Relaxed surfaces of NiO5Ba4 (Immm)

Miller indices refer to the conventional cell with roughly a = 3.9 Å, b = 3.9 Å, c = 24.2 Å. A slab's termination, or an adsorbate's site, needn't be the most stable one. Unless it was free, the lattice is the bulk crystal's, which may come from another functional.

A (001) slab with H added as an adsorbate (8 Ba, 1 H, 2 Ni and 10 O atoms, net moment 0.8 μB), relaxed in r2SCAN with the first 12 atoms held:
21
Lattice="3.9238 3.9072 0 -3.9238 3.9072 0 0 0 25.1107" pbc="T T F"
Ba -1.962 1.954 6.75
Ba 1.962 1.954 6.75
O 0 0 6.838
O 0 3.907 6.838
O -1.962 1.954 9.391
O 1.962 1.954 9.391
Ba 0 0 9.469
Ba 0 3.907 9.469
Ni -1.962 1.954 11.305
Ni 1.962 1.954 11.305
O -1.962 3.907 11.305
O 1.962 3.907 11.305
Ba 0 0.004 13.005
Ba 0 3.904 13.068
O -1.955 5.861 13.363
O 1.954 5.861 13.363
Ba -1.95 1.972 15.811
Ba 1.952 1.971 15.81
O -0.003 3.792 15.77
O 0 0.002 16.186
H 0 0.007 17.155

A (001) slab (8 Ba, 2 Ni and 10 O atoms), relaxed in r2SCAN with the first 12 atoms held:
20
Lattice="3.9238 3.9072 0 -3.9238 3.9072 0 0 0 25.1107" pbc="T T F"
Ba -1.962 1.954 6.75
Ba 1.962 1.954 6.75
O 0 0 6.838
O 0 3.907 6.838
O -1.962 1.954 9.391
O 1.962 1.954 9.391
Ba 0 0 9.469
Ba 0 3.907 9.469
Ni -1.962 1.954 11.305
Ni 1.962 1.954 11.305
O -1.962 3.907 11.305
O 1.962 3.907 11.305
Ba 0 0.001 13.141
Ba 0 3.907 13.14
O -1.961 5.86 13.22
O 1.961 5.86 13.22
O 0 3.89 15.767
O 0 7.789 15.765
Ba -1.964 1.957 15.86
Ba 1.964 1.957 15.86
